Crystal record: SrScAlSe4 (P4/nbm)

SrScAlSe4 was derived from SrGaAlSe4 (P4/nbm; itself a constructed crystal) by replacing Ga by Sc.

VASP relaxed the cell in HSE06, with PBE PAW potentials (Al, Sc_sv, Se, Sr_sv), a 450 eV cutoff, Gaussian smearing of 0.1 eV, 25% exact exchange screened at 0.2 1/Å, and energies, forces and stresses corrected to twice the k-points along each axis by r2SCAN's change. A copy was also relaxed with r2SCAN (VASP) and the machine-learned potential MACE-MPA-0.

Computing times, on virtual CPUs of a shared Intel Xeon server
Method | k-points | One run
HSE06 (VASP) | 2×2×3 | 6.1 min on 16 CPUs
r2SCAN (VASP) | 5×5×6 | 4.3 min on 6 CPUs
MACE-MPA-0 | n/a | under 1 s on 1 CPU
One run is the wall time to compute the 14-atom cell from scratch, at fixed geometry with those k-points, plus any analysis of its bands, orbitals and charges, which differs between methods. Semilocal runs correct the energies, forces and stresses of HSE06 (VASP) for a coarse k-mesh, and a single run's time leaves them out.

The HSE06 k-mesh is coarse, which can put its gap about 0.05 eV off.

Property | Method and value
Band gap (eV) | HSE06 gives 3.49, r2SCAN gives 2.86
Formation energy (eV/atom) | HSE06 gives −1.667, r2SCAN gives −1.701, MACE-MPA-0 gives −1.482
Volume per atom (Å³) | HSE06 gives 28.79, r2SCAN gives 28.84, MACE-MPA-0 gives 29.55
Bulk modulus (GPa) | MACE-MPA-0 gives 28

In HSE06 the gap is nearly direct; the conduction edge is mainly Sc d.

At 0 K, MACE-MPA-0 finds no imaginary vibration in a supercell of 28 atoms.

The crystal is tetragonal (P4/nbm). Its primitive cell in extended XYZ format, in Å:
14
Lattice="7.8314 0 0 0 7.8314 0 0 0 6.5726" pbc="T T T"
Al 3.916 0 0
Al 0 3.916 0
Sc 3.916 0 3.286
Sc 0 3.916 3.286
Se 6.51 5.237 1.514
Se 5.237 6.51 5.059
Se 2.594 6.51 1.514
Se 1.322 5.237 5.059
Se 1.322 2.594 1.514
Se 2.594 1.322 5.059
Se 5.237 1.322 1.514
Se 6.51 2.594 5.059
Sr 0 0 0
Sr 3.916 3.916 0